Relaxed crystal structures

LuFe4Si2 (P42/mnm), relaxed in r2SCAN:
{"group": "P4_2/mnm", "cell": {"a": 7.482, "c": 3.489}, "sites": [["Lu", "2a", 0, 0, 0], ["Fe", "8i", 0.1583, 0.5799, 0], ["Si", "4f", 0.2832, 0.2832, 0]]}

LuFe4Si2 (P42/mnm), no spin, relaxed in r2SCAN:
{"group": "P4_2/mnm", "cell": {"a": 6.958, "c": 3.637}, "sites": [["Lu", "2a", 0, 0, 0], ["Fe", "8i", 0.1486, 0.5822, 0], ["Si", "4f", 0.2812, 0.2812, 0]]}

LuV2Ga4 (I4/mmm), relaxed in r2SCAN:
{"group": "I4/mmm", "cell": {"a": 6.541, "c": 5.272}, "sites": [["Lu", "2a", 0, 0, 0], ["V", "4d", 0, 0.5, 0.25], ["Ga", "8h", 0.3033, 0.3033, 0]]}

LuCr2Al4 (I4/mmm), relaxed in r2SCAN:
{"group": "I4/mmm", "cell": {"a": 6.72, "c": 5.124}, "sites": [["Lu", "2a", 0, 0, 0], ["Cr", "4d", 0, 0.5, 0.25], ["Al", "8h", 0.3053, 0.3053, 0]]}

LuMn4Si2 (Cmmm), relaxed in r2SCAN:
{"group": "Cmmm", "cell": {"a": 3.82, "b": 14.043, "c": 3.927}, "sites": [["Lu", "2a", 0, 0, 0], ["Mn", "4j", 0, 0.1876, 0.5], ["Mn", "4i", 0, 0.3145, 0], ["Si", "4j", 0, 0.4161, 0.5]]}

LuFe4Si2 (P42/mnm), relaxed in PBEsol:
{"group": "P4_2/mnm", "cell": {"a": 6.909, "c": 3.686}, "sites": [["Lu", "2a", 0, 0, 0], ["Fe", "8i", 0.1465, 0.5864, 0], ["Si", "4f", 0.2816, 0.2816, 0]]}
